Relaxed crystal structures

K3Sc(O2)3 (R-3c), relaxed in r2SCAN:
{"group": "R-3c", "cell": {"a": 7.684, "c": 20.874}, "sites": [["Sc", "6a", 0, 0, 0.25], ["K", "18e", 0.5846, 0, 0.25], ["O", "36f", 0.2398, -0.0179, 0.2857]]}

K3Sc(O2)3 (P63/m), relaxed in r2SCAN:
{"group": "P6_3/m", "cell": {"a": 7.797, "c": 6.772}, "sites": [["Sc", "2c", "1/3", "2/3", 0.25], ["K", "6h", 0.3416, 0.2473, 0.25], ["O", "12i", 0.1102, 0.405, 0.361]]}

KScP2O7 (P312), relaxed in r2SCAN:
{"group": "P312", "cell": {"a": 5.1, "c": 6.568}, "sites": [["Sc", "1a", 0, 0, 0], ["K", "1f", "2/3", "1/3", 0.5], ["P", "2h", "1/3", "2/3", 0.2553], ["O", "1d", "1/3", "2/3", 0.5], ["O", "6l", 0.2844, 0.3575, 0.1977]]}

KScP2O6 (P63/mmc), relaxed in r2SCAN:
{"group": "P6_3/mmc", "cell": {"a": 5.479, "c": 10.939}, "sites": [["K", "2c", "1/3", "2/3", 0.25], ["Sc", "2a", 0, 0, 0], ["P", "4f", "1/3", "2/3", 0.6484], ["O", "12k", 0.179, 0.358, 0.6107]]}

KScP2O6 (P-31c), relaxed in r2SCAN:
{"group": "P-31c", "cell": {"a": 5.399, "c": 10.869}, "sites": [["Sc", "2b", 0, 0, 0], ["K", "2d", "2/3", "1/3", 0.25], ["P", "4f", "1/3", "2/3", 0.1476], ["O", "12i", 0.2468, 0.3618, 0.1096]]}

CsScP2O7 (P312), relaxed in r2SCAN:
{"group": "P312", "cell": {"a": 5.318, "c": 6.631}, "sites": [["Sc", "1a", 0, 0, 0], ["Cs", "1f", "2/3", "1/3", 0.5], ["P", "2h", "1/3", "2/3", 0.2564], ["O", "1d", "1/3", "2/3", 0.5], ["O", "6l", 0.234, 0.3546, 0.1995]]}

ScP3O9 (R32), relaxed in r2SCAN:
{"group": "R32", "cell": {"a": 10.485, "c": 7.387}, "sites": [["Sc", "3a", 0, 0, 0], ["P", "9e", 0.4215, 0, 0.5], ["O", "9d", 0.3489, 0, 0], ["O", "18f", 0.5641, 0.1405, 0.4865]]}
